Relaxed point defects in Bi2P3N7 (P-421m)

Each is one defect in a periodic cell, named by the atoms that it adds and removes. Nearby atoms may have rearranged, and its site needn't be the most stable one. Unless it was free, the lattice is the bulk crystal's, which may come from another functional.

Bi in place of one N atom (Bi17N55P24, charge +1, atomic moments summing to 0.7 μB), loosely relaxed in r2SCAN:
96
Lattice="-7.473 -7.473 0 7.473 -7.473 0 0 -7.473 10.4725" pbc="T T T"
P 0.021 -7.489 0.028
P -3.77 -3.784 0.01
P -4.734 -8.526 0.069
P 2.673 -8.585 0.174
P -2.663 -6.43 0.169
N 6.278 -6.901 0.645
N 4.345 -5.025 0.595
N -6.252 -8.197 0.667
N -4.372 -10.019 0.773
N -3.716 -7.492 0.841
N 3.788 -7.545 0.778
N 3.027 -10.057 0.915
N -3.074 -4.977 0.921
N 1.249 -8.082 0.976
N -1.209 -6.851 0.951
N -1.089 -10.094 1.384
N 1.097 -4.783 1.4
N -1.043 -2.653 1.398
Bi 0.088 -13.151 2.174
Bi -6.21 -9.978 2.387
Bi -1.131 -4.823 2.435
Bi -2.395 -11.816 2.596
Bi 1.144 -10.099 2.598
Bi -2.342 -8.549 2.729
Bi 2.378 -6.442 2.69
Bi 4.955 -8.651 2.774
Bi 2.825 -13.772 2.969
N -2.664 -13.885 3.794
N 2.679 -8.587 3.8
N -4.77 -8.486 3.821
N -2.547 -6.384 3.842
N 5.011 -10.529 4.328
N 0.688 -6.213 4.312
N -0.611 -16.11 4.359
N -4.891 -11.792 4.35
N 2.555 -11.811 4.4
N -0.565 -8.668 4.363
N 0.066 -3.681 4.357
N 0.815 -13.708 4.549
N 0.028 -11.173 4.525
N -2.501 -10.348 4.579
P 1.114 -4.734 5.049
P 6.48 -10.121 5.064
P 1.101 -12.211 5.189
P -0.988 -10.094 5.195
P 0.032 -14.92 5.313
P -3.738 -11.151 5.342
P 3.799 -11.166 5.264
P 0.066 -7.432 5.253
P 2.692 -15.969 5.417
P -2.659 -13.862 5.38
P 4.854 -13.87 5.44
P 2.715 -8.527 5.401
N -3.687 -14.943 6.013
N 3.752 -14.904 6.042
N 4.445 -12.408 6.133
N -1.169 -6.806 6.147
N 1.24 -15.605 6.205
N -1.209 -14.247 6.157
N -3.064 -12.413 6.16
N 3.144 -9.956 6.168
N -4.425 -9.945 6.21
N 1.283 -8.072 6.152
N -1.019 -17.635 6.642
N -6.402 -12.262 6.629
N 1.11 -12.202 6.771
N -0.967 -10.093 6.772
Bi 1.18 -17.464 7.732
Bi 6.314 -12.392 7.676
Bi -1.193 -12.426 7.762
Bi 1.208 -10.042 7.752
Bi -4.912 -13.755 7.895
Bi -2.502 -16.105 7.954
Bi 2.508 -13.807 7.973
Bi -2.589 -8.747 7.965
N 4.756 -13.991 8.888
N -4.659 -15.954 8.963
N 2.623 -16.058 9.071
N -2.612 -13.887 9.065
N -6.865 -13.798 9.283
N 2.463 -11.837 9.427
N -0.689 -8.799 9.417
N -2.496 -18.005 9.454
N -0.02 -18.714 9.627
N -0.583 -16.181 9.571
N 0.648 -13.74 9.588
N -4.96 -11.943 9.557
N -0.023 -11.243 9.644
N -2.552 -10.6 9.577
P 1.008 -19.848 10.183
P 0.013 -7.571 10.216
P -1.053 -17.628 10.273
P 1.054 -12.273 10.279
P 3.714 -11.207 10.274
P -1.085 -10.192 10.28
P 4.787 -13.977 10.468

Bi in place of one N atom (Bi17N55P24, charge +5, atomic moments summing to 0.6 μB), loosely relaxed in r2SCAN:
96
Lattice="-7.473 -7.473 0 7.473 -7.473 0 0 -7.473 10.4725" pbc="T T T"
P -2.657 -6.436 0.125
P -4.803 -8.488 0.221
P 2.683 -8.523 0.157
P 4.804 -6.416 0.172
N 3.735 -7.464 0.81
N -1.222 -14.304 0.91
N -3.095 -12.418 0.888
N -4.385 -9.976 0.919
N 3.137 -9.968 0.948
N -6.292 -8.076 0.94
N 1.221 -8.143 0.884
N -3.731 -7.436 0.854
N -1.209 -6.816 0.881
N -3.074 -4.936 0.888
N 1.132 -4.888 1.396
N -1.012 -2.714 1.447
N 1.088 -12.253 1.465
N -1.132 -10.055 1.451
Bi -6.082 -10.351 2.44
Bi -1.01 -5.018 2.447
Bi -1.436 -12.2 2.505
Bi 1.123 -9.953 2.495
Bi 3.06 -13.177 2.611
Bi 4.818 -8.814 2.622
Bi -2.522 -8.625 2.751
Bi 2.578 -6.403 2.837
Bi 0.62 -14.709 3.108
N -2.665 -13.899 3.787
N 2.656 -8.581 3.832
N -5.039 -8.415 3.829
N -2.562 -6.347 3.84
N -0.631 -16.19 4.295
N -4.98 -11.847 4.315
N -2.527 -10.563 4.29
N 4.95 -10.574 4.338
N 2.557 -11.697 4.372
N -0.021 -11.237 4.42
N -0.661 -8.705 4.354
N 0.67 -6.287 4.376
N -0.038 -3.842 4.468
P 6.412 -10.206 4.938
P 1.128 -12.143 5.122
P -1.075 -10.158 5.098
P 1.068 -4.839 5.129
P -3.755 -11.192 5.23
P 3.782 -11.154 5.335
P -0.004 -7.493 5.282
P 2.593 -15.936 5.431
P -2.701 -13.885 5.38
P 4.806 -13.854 5.434
P 2.676 -8.527 5.426
P -0.37 -15.626 5.863
N 3.707 -14.908 6.022
N -3.786 -14.892 6.053
N -1.233 -14.288 6.122
N -3.085 -12.414 6.122
N -4.408 -9.947 6.104
N 1.201 -15.477 6.248
N 4.421 -12.399 6.195
N 3.141 -9.942 6.228
N 1.214 -8.144 6.184
N -1.232 -6.842 6.2
N -0.938 -17.099 6.475
N -6.38 -12.279 6.703
N 1.105 -12.236 6.693
N -1.09 -10.166 6.678
Bi -1.204 -12.395 7.714
Bi 1.187 -9.96 7.8
Bi 1.355 -17.555 7.902
Bi 2.523 -13.75 7.948
Bi -4.979 -13.692 7.925
Bi 6.275 -12.559 7.898
Bi -2.509 -8.698 7.949
Bi -2.714 -16.108 8.122
N 2.703 -16.048 9.046
N -2.686 -13.881 9.029
N 4.839 -13.89 9.05
N -4.853 -15.984 9.111
N 0.601 -21.151 9.544
N 0.673 -13.739 9.538
N 2.523 -11.842 9.545
N -0.612 -8.719 9.548
N 2.489 -19.252 9.556
N -2.528 -18.002 9.576
N -0.672 -16.151 9.555
N -2.487 -10.566 9.562
N -0.015 -18.648 9.718
N 0.009 -11.235 9.653
P -1.081 -17.576 10.322
P 1.081 -12.294 10.271
P -1.025 -10.176 10.328
P 1.038 -19.706 10.357
P 3.743 -18.63 10.443
P 0.016 -14.951 10.442
P 7.44 -14.93 10.431
P 3.728 -11.202 10.45

Bi in place of one N atom (Bi17N55P24, charge -1, atomic moments summing to 0.7 μB), loosely relaxed in r2SCAN:
96
Lattice="-7.473 -7.473 0 7.473 -7.473 0 0 -7.473 10.4725" pbc="T T T"
P -3.748 -11.17 0.004
P -4.764 -8.468 0.132
P -2.625 -6.43 0.063
P 4.765 -6.405 0.149
P 2.722 -8.535 0.171
N -2.858 -4.895 0.634
N -1.209 -14.193 0.775
N -6.265 -8.176 0.757
N -3.782 -7.335 0.804
N 3.139 -10.002 0.882
N -4.345 -9.918 0.908
N 1.251 -8.111 0.896
N 3.777 -7.498 0.871
N -1.202 -6.852 0.857
N 4.293 -4.959 0.885
N 1.129 -12.124 1.39
N -1.055 -10.067 1.411
N 1.069 -4.812 1.41
N -1.074 -2.668 1.399
Bi 1.041 -9.984 2.418
Bi -1.024 -4.9 2.359
Bi -6.239 -9.908 2.511
Bi -1.433 -12.291 2.611
Bi 3.077 -12.936 2.655
Bi -2.684 -8.572 2.826
Bi 2.553 -6.333 2.789
Bi 4.91 -8.784 2.865
Bi 0.618 -14.294 3.181
N -2.708 -13.892 3.846
N 2.722 -8.549 3.842
N -4.754 -8.729 3.904
N -2.643 -6.462 3.881
N -0.684 -8.682 4.33
N 0.64 -6.264 4.331
N -4.941 -11.891 4.384
N -0.07 -11.195 4.423
N 4.931 -10.807 4.378
N -2.549 -10.535 4.386
N 0.041 -3.73 4.436
N 2.466 -11.685 4.458
N -1.076 -16.335 4.722
P 1.021 -12.23 5.124
P -1.087 -10.122 5.104
P 1.071 -4.818 5.099
P 6.323 -10.387 5.205
P -0.018 -7.479 5.234
P -3.744 -11.223 5.297
P -0.123 -15.185 5.369
P -2.682 -13.883 5.439
P 3.715 -11.227 5.369
P 2.697 -8.524 5.426
P 2.668 -16.093 5.463
P 4.749 -13.926 5.457
N 3.663 -14.968 6.089
N -3.75 -14.918 6.091
N 1.217 -8.138 6.121
N 1.172 -15.759 6.21
N -1.207 -14.229 6.185
N -3.065 -12.434 6.179
N 3.162 -9.94 6.245
N -1.244 -6.852 6.161
N 4.29 -12.505 6.254
N -4.359 -10.038 6.263
N -6.4 -12.339 6.679
N 1.04 -12.141 6.736
N -1.071 -10.117 6.686
N -1.105 -17.923 6.784
Bi -1.159 -12.392 7.722
Bi 1.237 -17.524 7.819
Bi 6.355 -12.494 7.781
Bi 1.175 -9.979 7.753
Bi -2.571 -16.199 7.978
Bi -4.886 -13.742 7.979
Bi 2.575 -13.723 8.003
Bi -2.542 -8.666 7.971
N -4.705 -15.999 9.015
N -2.622 -13.981 8.958
N 4.677 -13.886 9.042
N 2.677 -16.005 9.059
N -0.583 -16.182 9.523
N -4.93 -11.801 9.5
N -2.491 -10.456 9.484
N -0.663 -8.654 9.512
N -0.025 -18.704 9.644
N -2.507 -18.011 9.588
N -6.73 -13.691 9.56
N 0.667 -13.704 9.558
N 2.497 -11.785 9.554
N 0.001 -11.183 9.65
P 1.093 -19.686 10.298
P -1.044 -17.607 10.307
P 1.059 -12.243 10.295
P -1.043 -10.109 10.287
P 0.033 -14.952 10.439
P -3.681 -11.155 10.366
P 0.002 -7.431 10.399

Bi in place of one N atom (Bi17N55P24, charge -3, atomic moments summing to 0.7 μB), loosely relaxed in r2SCAN:
96
Lattice="-7.473 -7.473 0 7.473 -7.473 0 0 -7.473 10.4725" pbc="T T T"
P -4.735 -8.482 0.102
P -2.622 -6.436 0.067
P 4.763 -6.391 0.113
P 2.731 -8.536 0.164
N -1.172 -14.106 0.64
N -6.265 -8.223 0.644
N -2.86 -4.902 0.632
N 3.094 -10.015 0.845
N -3.775 -7.349 0.796
N -4.306 -9.918 0.885
N 1.275 -8.088 0.911
N 3.835 -7.53 0.851
N -1.206 -6.86 0.88
N 4.286 -4.969 0.861
N 1.134 -12.159 1.37
N -1.021 -10.058 1.412
N 1.036 -4.828 1.411
N -1.072 -2.675 1.373
Bi -1.093 -4.89 2.39
Bi 1.137 -9.994 2.456
Bi -6.207 -9.93 2.542
Bi -1.388 -12.296 2.621
Bi 2.991 -12.998 2.689
Bi 5.173 -8.684 2.763
Bi -2.654 -8.576 2.832
Bi 2.577 -6.38 2.816
Bi 0.47 -14.547 3.044
N 2.634 -8.505 3.848
N -2.758 -13.794 3.868
N -4.716 -8.738 3.897
N -2.618 -6.468 3.902
N -0.647 -8.701 4.345
N 0.607 -6.23 4.345
N -4.944 -11.881 4.386
N 4.977 -10.93 4.446
N -2.544 -10.531 4.4
N 2.45 -11.705 4.485
N -0.076 -11.271 4.452
N 0.083 -3.64 4.463
N -1.221 -16.325 4.898
P -1.066 -10.153 5.108
P 1.071 -4.789 5.102
P 1.025 -12.326 5.222
P -0.169 -15.161 5.349
P -3.753 -11.206 5.302
P 6.298 -10.405 5.258
P -0.016 -7.472 5.25
P 2.651 -16.081 5.447
P -2.699 -13.836 5.446
P 3.71 -11.246 5.379
P 2.689 -8.506 5.418
P 4.743 -13.93 5.474
N 3.65 -14.972 6.085
N -3.742 -14.906 6.082
N 1.148 -15.739 6.172
N -1.202 -14.136 6.163
N -3.107 -12.405 6.219
N 3.17 -9.925 6.23
N 1.221 -8.091 6.157
N -1.253 -6.866 6.179
N 4.243 -12.532 6.309
N -4.383 -10.021 6.258
N -6.394 -12.327 6.682
N -1.072 -10.114 6.689
N -1.091 -17.984 6.838
N 1.056 -12.034 6.832
Bi -1.153 -12.365 7.737
Bi 1.207 -17.523 7.802
Bi 6.348 -12.524 7.818
Bi 1.16 -9.942 7.762
Bi -4.86 -13.726 7.95
Bi -2.557 -16.198 7.961
Bi 2.542 -13.682 7.97
Bi -2.597 -8.664 7.969
N -4.631 -16.002 8.988
N -2.596 -13.987 8.964
N 4.625 -13.882 9.007
N 2.662 -15.996 9.056
N -0.568 -16.179 9.537
N -6.685 -13.695 9.504
N -4.915 -11.814 9.482
N -2.503 -10.459 9.483
N -0.711 -8.646 9.48
N -0.002 -18.703 9.639
N -2.483 -18.03 9.571
N 0.645 -13.695 9.562
N 2.488 -11.779 9.55
N 0.004 -11.164 9.645
P 1.113 -19.696 10.283
P -1.025 -17.609 10.315
P 1.048 -12.238 10.309
P -1.053 -10.104 10.268
P 0.017 -7.428 10.32
P -3.688 -11.165 10.368
P -3.737 -18.649 10.461
P 0.04 -14.946 10.458
